Relaxed crystal structures

La4Pb3 (I-43d), relaxed in PBE:
{"group": "I-43d", "cell": {"a": 9.939}, "sites": [["La", "16c", 0.0695, 0.0695, 0.0695], ["Pb", "12a", 0.375, 0, 0.25]]}

LiPb (Pm-3m), relaxed in PBE:
{"group": "Pm-3m", "cell": {"a": 3.572}, "sites": [["Li", "1a", 0, 0, 0], ["Pb", "1b", 0.5, 0.5, 0.5]]}

Ba2Pb (Pnma), relaxed in PBE:
{"group": "Pnma", "cell": {"a": 8.845, "b": 5.768, "c": 10.793}, "sites": [["Ba", "4c", 0.6558, 0.25, 0.0791], ["Ba", "4c", 0.5198, 0.25, 0.6801], ["Pb", "4c", 0.2473, 0.25, 0.1025]]}
